Relaxed crystal structures

YPtTiTe5 (P4/nmm), relaxed in r2SCAN+rVV10:
{"group": "P4/nmm", "origin": 2, "cell": {"a": 4.216, "c": 23.814}, "sites": [["Y", "2c", 0.25, 0.25, 0.1031], ["Pt", "2c", 0.25, 0.25, 0.7507], ["Ti", "2c", 0.25, 0.25, 0.3686], ["Te", "2a", 0.75, 0.25, 0], ["Te", "2c", 0.25, 0.25, 0.2463], ["Te", "2c", 0.25, 0.25, 0.4825], ["Te", "2c", 0.25, 0.25, 0.6413], ["Te", "2c", 0.25, 0.25, 0.8597]]}

YPtTiTe5 (Cmc21), relaxed in r2SCAN+rVV10:
{"group": "Cmc2_1", "cell": {"a": 4.026, "b": 12.909, "c": 16.751}, "sites": [["Y", "4a", 0, 0.5185, 0.25], ["Ti", "4a", 0, 0.3052, 0.4094], ["Pt", "4a", 0, 0.2914, 0.1148], ["Te", "4a", 0, 0.2055, 0.2642], ["Te", "4a", 0, 0.6704, 0.4562], ["Te", "4a", 0, 0.6585, 0.082], ["Te", "4a", 0, 0.9474, 0.3787], ["Te", "4a", 0, 0.9359, 0.1235]]}

YPtTiTe5 (C2/m), relaxed in r2SCAN+rVV10:
{"group": "C2/m", "cell": {"a": 7.06, "b": 12.173, "c": 31.435, "beta": 94.34}, "sites": [["Y", "4g", 0, 0.3314, 0], ["Y", "8j", 0.7146, 0.3277, 0.1168], ["Ti", "4i", 0.3635, 0, 0.2291], ["Ti", "8j", 0.4327, 0.3494, 0.2308], ["Pt", "4i", 0.4726, 0, 0.4165], ["Pt", "8j", 0.473, 0.3334, 0.4165], ["Te", "4i", 0.3605, 0, 0.06], ["Te", "8j", 0.3583, 0.3437, 0.0584], ["Te", "4i", 0.0374, 0, 0.1713], ["Te", "8j", 0.0599, 0.3349, 0.1796], ["Te", "4i", 0.7432, 0, 0.2772], ["Te", "8j", 0.7666, 0.3275, 0.2792], ["Te", "4i", 0.1248, 0, 0.3729], ["Te", "8j", 0.1255, 0.3336, 0.3732], ["Te", "4i", 0.8201, 0, 0.4589], ["Te", "8j", 0.8199, 0.3334, 0.4589]]}

YPtTiTe5 (P21/m), relaxed in r2SCAN+rVV10:
{"group": "P2_1/m", "cell": {"a": 13.472, "b": 4.028, "c": 24.416, "beta": 93.41}, "sites": [["Y", "2e", 0.26, 0.25, 0.0645], ["Y", "2e", 0.5878, 0.25, 0.0965], ["Y", "2e", 0.9289, 0.25, 0.0902], ["Te", "2e", 0.0896, 0.75, 0.0446], ["Te", "2e", 0.4238, 0.75, 0.0462], ["Te", "2e", 0.7536, 0.75, 0.0609], ["Te", "2e", 0.0049, 0.75, 0.1837], ["Te", "2e", 0.2683, 0.25, 0.1902], ["Te", "2e", 0.5312, 0.75, 0.1905], ["Te", "2e", 0.7786, 0.25, 0.1883], ["Ti", "2e", 0.094, 0.25, 0.2513], ["Pt", "2e", 0.3605, 0.75, 0.2473], ["Ti", "2e", 0.6318, 0.25, 0.2585], ["Ti", "2e", 0.8533, 0.75, 0.2609], ["Te", "2e", 0.1996, 0.75, 0.3092], ["Te", "2e", 0.4467, 0.25, 0.3066], ["Te", "2e", 0.6965, 0.75, 0.3287], ["Te", "2e", 0.9485, 0.25, 0.3247], ["Te", "2e", 0.0403, 0.75, 0.4429], ["Te", "2e", 0.2874, 0.25, 0.4448], ["Te", "2e", 0.5338, 0.75, 0.4416], ["Te", "2e", 0.7886, 0.25, 0.4416], ["Pt", "2e", 0.1248, 0.25, 0.5015], ["Pt", "2e", 0.3752, 0.75, 0.5023]]}

YPtTiTe5 (P-1), relaxed in r2SCAN+rVV10:
{"group": "P-1", "cell": {"a": 7.917, "b": 7.923, "c": 26.186, "alpha": 93.14, "beta": 83.94, "gamma": 120.33}, "sites": [["Y", "2i", 0.3392, 0.6603, 0], ["Y", "2i", 0.6325, 0.0033, 0.1304], ["Y", "2i", 0.9588, 0.6802, 0.1312], ["Te", "2i", 0.3254, -0.0081, 0.0652], ["Te", "2i", 0.9691, 0.3494, 0.0653], ["Te", "2i", 0.6436, 0.6664, 0.0657], ["Te", "2i", 0.2663, 0.3324, 0.2048], ["Te", "2i", 0.7631, 0.3383, 0.2078], ["Te", "2i", 0.2701, 0.8304, 0.2087], ["Te", "2i", 0.7654, 0.8414, 0.2102], ["Pt", "2i", 0.5743, 0.004, 0.2772], ["Ti", "2i", 0.0873, 0.0165, 0.2723], ["Ti", "2i", 0.5582, 0.4907, 0.2723], ["Ti", "2i", 0.0849, 0.4895, 0.2721], ["Te", "2i", 0.8911, 0.6664, 0.3289], ["Te", "2i", 0.3918, 0.6722, 0.3319], ["Te", "2i", 0.8851, 0.1646, 0.3323], ["Te", "2i", 0.3918, 0.1671, 0.3331], ["Te", "2i", 0.1849, 0.3334, 0.4461], ["Te", "2i", 0.685, 0.3336, 0.4463], ["Te", "2i", 0.1844, 0.833, 0.4463], ["Te", "2i", 0.6849, 0.833, 0.4463], ["Pt", "1b", 0, 0, 0.5], ["Pt", "1f", 0.5, 0, 0.5], ["Pt", "1g", 0, 0.5, 0.5], ["Pt", "1h", 0.5, 0.5, 0.5]]}

YPtTiTe5 (Pmmn), relaxed in r2SCAN+rVV10:
{"group": "Pmmn", "origin": 2, "cell": {"a": 4.245, "b": 4.264, "c": 25.647}, "sites": [["Y", "2a", 0.25, 0.25, 0.081], ["Te", "2a", 0.25, 0.25, 0.9555], ["Te", "2b", 0.25, 0.75, 0.1795], ["Te", "2b", 0.25, 0.75, 0.8205], ["Te", "2a", 0.25, 0.25, 0.6817], ["Pt", "2b", 0.25, 0.75, 0.3828], ["Ti", "2b", 0.25, 0.75, 0.6179], ["Te", "2a", 0.25, 0.25, 0.4469]]}

YPtTiTe5 (P-3m1), relaxed in r2SCAN+rVV10:
{"group": "P-3m1", "cell": {"a": 4.044, "c": 64.244}, "sites": [["Pt", "2d", "1/3", "2/3", 0.0111], ["Te", "2c", 0, 0, 0.0297], ["Te", "2d", "2/3", "1/3", 0.0706], ["Pt", "2d", "1/3", "2/3", 0.0918], ["Te", "2c", 0, 0, 0.1127], ["Te", "2d", "2/3", "1/3", 0.157], ["Ti", "2d", "1/3", "2/3", 0.1818], ["Te", "2c", 0, 0, 0.2061], ["Te", "2d", "2/3", "1/3", 0.2544], ["Ti", "2d", "1/3", "2/3", 0.2792], ["Te", "2c", 0, 0, 0.3037], ["Te", "2d", "2/3", "1/3", 0.3534], ["Y", "2d", "1/3", "2/3", 0.3808], ["Te", "2c", 0, 0, 0.4133], ["Y", "2d", "2/3", "1/3", 0.4459], ["Te", "2d", "1/3", "2/3", 0.4732]]}

YPtTiTe5 (P21/m), relaxed in r2SCAN+rVV10:
{"group": "P2_1/m", "cell": {"a": 6.975, "b": 4.042, "c": 64.168, "beta": 90.14}, "sites": [["Y", "2e", 0.067, 0.25, 0.1197], ["Y", "2e", 0.4154, 0.25, 0.0599], ["Y", "2e", 0.4297, 0.25, 0.8821], ["Y", "2e", 0.754, 0.25, 0.9988], ["Pt", "2e", 0.0798, 0.25, 0.4079], ["Pt", "2e", 0.0828, 0.25, 0.4888], ["Pt", "2e", 0.4172, 0.25, 0.5112], ["Pt", "2e", 0.4202, 0.25, 0.5921], ["Ti", "2e", 0.0731, 0.25, 0.2198], ["Ti", "2e", 0.0763, 0.25, 0.3173], ["Ti", "2e", 0.4236, 0.25, 0.6826], ["Ti", "2e", 0.4273, 0.25, 0.7802], ["Te", "2e", 0.073, 0.25, 0.0301], ["Te", "2e", 0.086, 0.25, 0.5709], ["Te", "2e", 0.0894, 0.25, 0.6578], ["Te", "2e", 0.0928, 0.25, 0.7553], ["Te", "2e", 0.0995, 0.25, 0.853], ["Te", "2e", 0.4045, 0.25, 0.9702], ["Te", "2e", 0.4057, 0.25, 0.1464], ["Te", "2e", 0.407, 0.25, 0.2448], ["Te", "2e", 0.4104, 0.25, 0.3422], ["Te", "2e", 0.414, 0.25, 0.4291], ["Te", "2e", 0.7385, 0.25, 0.1954], ["Te", "2e", 0.7421, 0.25, 0.2929], ["Te", "2e", 0.7457, 0.25, 0.3868], ["Te", "2e", 0.7488, 0.25, 0.087], ["Te", "2e", 0.7485, 0.25, 0.4702], ["Te", "2e", 0.7515, 0.25, 0.5298], ["Te", "2e", 0.7543, 0.25, 0.6132], ["Te", "2e", 0.7578, 0.25, 0.7071], ["Te", "2e", 0.761, 0.25, 0.8047], ["Te", "2e", 0.7792, 0.25, 0.9135]]}

YPtTiTe5 (P1), relaxed in r2SCAN+rVV10:
{"group": "P1", "cell": {"a": 7.801, "b": 7.804, "c": 35.781, "alpha": 89.98, "beta": 89.75, "gamma": 60.01}, "sites": [["Y", "1a", 0, 0, 0], ["Y", "1a", 0.0013, 0.6651, 0.8975], ["Y", "1a", 0.3321, 0.6679, 0.1024], ["Y", "1a", 0.3379, 0.9975, 0.8976], ["Y", "1a", 0.6642, 0.9997, 0.1024], ["Y", "1a", 0.6668, 0.6665, 0], ["Y", "1a", 0.6689, 0.3341, 0.8976], ["Y", "1a", 0.9961, 0.3355, 0.1024], ["Pt", "1a", 0.3442, 0.3306, 0.5377], ["Pt", "1a", 0.3441, 0.8308, 0.5377], ["Pt", "1a", 0.3473, 0.3282, 0.3815], ["Pt", "1a", 0.3467, 0.8306, 0.3818], ["Pt", "1a", 0.8444, 0.3305, 0.5377], ["Pt", "1a", 0.8442, 0.8305, 0.5379], ["Pt", "1a", 0.8493, 0.8299, 0.382], ["Pt", "1a", 0.8504, 0.3269, 0.3818], ["Ti", "1a", 0.3397, 0.3324, 0.7087], ["Ti", "1a", 0.3416, 0.8318, 0.7088], ["Ti", "1a", 0.3525, 0.3308, 0.2902], ["Ti", "1a", 0.3666, 0.8129, 0.2897], ["Ti", "1a", 0.8371, 0.3428, 0.2898], ["Ti", "1a", 0.838, 0.3349, 0.7088], ["Ti", "1a", 0.839, 0.8311, 0.7089], ["Ti", "1a", 0.8481, 0.8264, 0.2895], ["Te", "1a", 0.0037, 0.9985, 0.8567], ["Te", "1a", 0.0052, 0.4994, 0.7552], ["Te", "1a", 0.0051, 0.9997, 0.7534], ["Te", "1a", 0.0102, 0.4974, 0.5779], ["Te", "1a", 0.0099, 0.9979, 0.578], ["Te", "1a", 0.0116, 0.4985, 0.4217], ["Te", "1a", 0.0132, 0.9948, 0.4226], ["Te", "1a", 0.0187, 0.4938, 0.2442], ["Te", "1a", 0.0209, 0.9958, 0.2473], ["Te", "1a", 0.1743, 0.1655, 0.6628], ["Te", "1a", 0.1743, 0.6649, 0.6628], ["Te", "1a", 0.1782, 0.6637, 0.498], ["Te", "1a", 0.1787, 0.1636, 0.4978], ["Te", "1a", 0.1826, 0.1613, 0.3378], ["Te", "1a", 0.1829, 0.6617, 0.3376], ["Te", "1a", 0.3298, 0.3349, 0.1435], ["Te", "1a", 0.3323, 0.9922, 0.048], ["Te", "1a", 0.3348, 0.6743, 0.952], ["Te", "1a", 0.3371, 0.3318, 0.8564], ["Te", "1a", 0.5048, 0.4998, 0.7552], ["Te", "1a", 0.5053, 0.9997, 0.7552], ["Te", "1a", 0.5094, 0.9981, 0.5779], ["Te", "1a", 0.5098, 0.4977, 0.5778], ["Te", "1a", 0.5146, 0.4964, 0.4206], ["Te", "1a", 0.5163, 0.994, 0.4217], ["Te", "1a", 0.5174, 0.4916, 0.2429], ["Te", "1a", 0.5172, 0.995, 0.2442], ["Te", "1a", 0.6634, 0.6679, 0.1448], ["Te", "1a", 0.6704, 0.6651, 0.8551], ["Te", "1a", 0.6737, 0.1655, 0.6628], ["Te", "1a", 0.6735, 0.3339, 0.0479], ["Te", "1a", 0.6742, 0.6653, 0.6624], ["Te", "1a", 0.676, 0.9912, 0.952], ["Te", "1a", 0.679, 0.163, 0.498], ["Te", "1a", 0.6787, 0.6636, 0.4981], ["Te", "1a", 0.6826, 0.1619, 0.3377], ["Te", "1a", 0.6844, 0.6629, 0.3378], ["Te", "1a", 0.9908, 0.6751, 0.0479], ["Te", "1a", 0.993, 0.3329, 0.952], ["Te", "1a", 0.9961, 0.0016, 0.1435]]}

PtTiTe3 (R3m), relaxed in r2SCAN+rVV10:
{"group": "R3m", "cell": {"a": 3.918, "c": 28.475}, "sites": [["Pt", "3a", 0, 0, 0], ["Ti", "3a", 0, 0, 0.1136], ["Te", "3a", 0, 0, 0.6154], ["Te", "3a", 0, 0, 0.3864], ["Te", "3a", 0, 0, 0.8369]]}

Pt2Te3 (P-3m1), relaxed in r2SCAN+rVV10:
{"group": "P-3m1", "cell": {"a": 8.051, "c": 5.045}, "sites": [["Pt", "1a", 0, 0, 0], ["Pt", "3e", 0.5, 0, 0], ["Te", "6i", 0.8288, 0.1712, 0.2417]]}

YPtTiTe5 (P3), relaxed in r2SCAN+rVV10:
{"group": "P3", "cell": {"a": 7.289, "c": 39.643}, "sites": [["Y", "1b", "1/3", "2/3", -0.0001], ["Y", "1c", "2/3", "1/3", 0], ["Te", "3d", 0.328, 0, 0.0455], ["Y", "3d", 0.6645, 0, 0.096], ["Te", "1a", 0, 0, 0.1384], ["Te", "1b", "1/3", "2/3", 0.139], ["Te", "1c", "2/3", "1/3", 0.1391], ["Te", "3d", 0.6718, 0.0001, 0.9549], ["Y", "3d", 0.3346, -0.0013, 0.9037], ["Te", "1a", 0, 0, 0.8618], ["Te", "1b", "1/3", "2/3", 0.8609], ["Te", "1c", "2/3", "1/3", 0.8619], ["Te", "3d", 0.3331, -0.0003, 0.2139], ["Pt", "3d", 0.6671, 0.0004, 0.2461], ["Te", "1a", 0, 0, 0.2785], ["Te", "1b", "1/3", "2/3", 0.2786], ["Te", "1c", "2/3", "1/3", 0.2785], ["Te", "3d", 0.3335, -0.0069, 0.3443], ["Pt", "3d", 0.6723, 0.0056, 0.3733], ["Pt", "1a", 0, 0, 0.4075], ["Pt", "1c", "2/3", "1/3", 0.4077], ["Te", "3d", 0.3324, -0.0211, 0.4269], ["Te", "1b", "1/3", "2/3", 0.5083], ["Te", "3d", 0.8344, 0.6664, 0.5077], ["Ti", "1a", 0, 0, 0.552], ["Ti", "3d", 0.4978, 0, 0.5524], ["Te", "1c", "2/3", "1/3", 0.5966], ["Te", "3d", 0.1669, 0.3328, 0.5966], ["Te", "1b", "1/3", "2/3", 0.6804], ["Te", "3d", 0.8335, 0.6669, 0.6807], ["Ti", "1a", 0, 0, 0.725], ["Ti", "3d", 0.4995, -0.0011, 0.7249], ["Te", "1c", "2/3", "1/3", 0.7687], ["Te", "3d", 0.1668, 0.3331, 0.7698]]}

YPtTiTe5 (P21/m), relaxed in r2SCAN+rVV10:
{"group": "P2_1/m", "cell": {"a": 7.083, "b": 4.067, "c": 61.744, "beta": 92.64}, "sites": [["Ti", "2e", 0.2919, 0.25, -0.0011], ["Te", "2e", 0.5945, 0.25, 0.0285], ["Te", "2e", 0.0925, 0.75, 0.0232], ["Ti", "2e", 0.257, 0.25, 0.0514], ["Te", "2e", 0.9299, 0.25, 0.0749], ["Te", "2e", 0.4322, 0.75, 0.0782], ["Ti", "2e", 0.2461, 0.25, 0.1032], ["Ti", "2e", 0.8099, 0.75, 0.1026], ["Te", "2e", 0.6207, 0.25, 0.125], ["Te", "2e", 0.1239, 0.75, 0.1301], ["Te", "2e", 0.9749, 0.25, 0.1742], ["Te", "2e", 0.4796, 0.75, 0.174], ["Pt", "2e", 0.3191, 0.25, 0.1958], ["Pt", "2e", 0.8187, 0.75, 0.1962], ["Te", "2e", 0.6596, 0.25, 0.2176], ["Te", "2e", 0.1615, 0.75, 0.2174], ["Te", "2e", 0.0089, 0.25, 0.2595], ["Te", "2e", 0.5085, 0.75, 0.2595], ["Pt", "2e", 0.35, 0.25, 0.2809], ["Pt", "2e", 0.8505, 0.75, 0.2808], ["Te", "2e", 0.6921, 0.25, 0.3028], ["Te", "2e", 0.1917, 0.75, 0.3029], ["Te", "2e", 0.0416, 0.25, 0.3493], ["Te", "2e", 0.5443, 0.75, 0.3487], ["Y", "2e", 0.3888, 0.25, 0.3773], ["Y", "2e", 0.8855, 0.75, 0.3789], ["Te", "2e", 0.7206, 0.25, 0.4105], ["Te", "2e", 0.2444, 0.75, 0.4109], ["Y", "2e", 0.0636, 0.25, 0.4389], ["Te", "2e", 0.4167, 0.25, 0.4689], ["Te", "2e", 0.8937, 0.75, 0.4694], ["Y", "2e", 0.7459, 0.25, 0.5013]]}

YPtTiTe5 (C2/m), relaxed in r2SCAN+rVV10:
{"group": "C2/m", "cell": {"a": 68.786, "b": 3.939, "c": 6.643, "beta": 93.1}, "sites": [["Y", "4i", 0.0269, 0, 0.0161], ["Y", "4i", 0.0827, 0, 0.2456], ["Pt", "4i", 0.2256, 0, 0.4993], ["Pt", "4i", 0.428, 0, 0.4253], ["Ti", "4i", 0.1329, 0, 0.4432], ["Ti", "4i", 0.3218, 0, 0.5079], ["Te", "4i", 0.046, 0, 0.4904], ["Te", "4i", 0.0971, 0, 0.6834], ["Te", "4i", 0.1644, 0, 0.218], ["Te", "4i", 0.1946, 0, 0.7452], ["Te", "4i", 0.2572, 0, 0.285], ["Te", "4i", 0.2896, 0, 0.7384], ["Te", "4i", 0.3551, 0, 0.288], ["Te", "4i", 0.3833, 0, 0.816], ["Te", "4i", 0.4408, 0, 0.0224], ["Te", "4i", 0.4999, 0, 0.75]]}
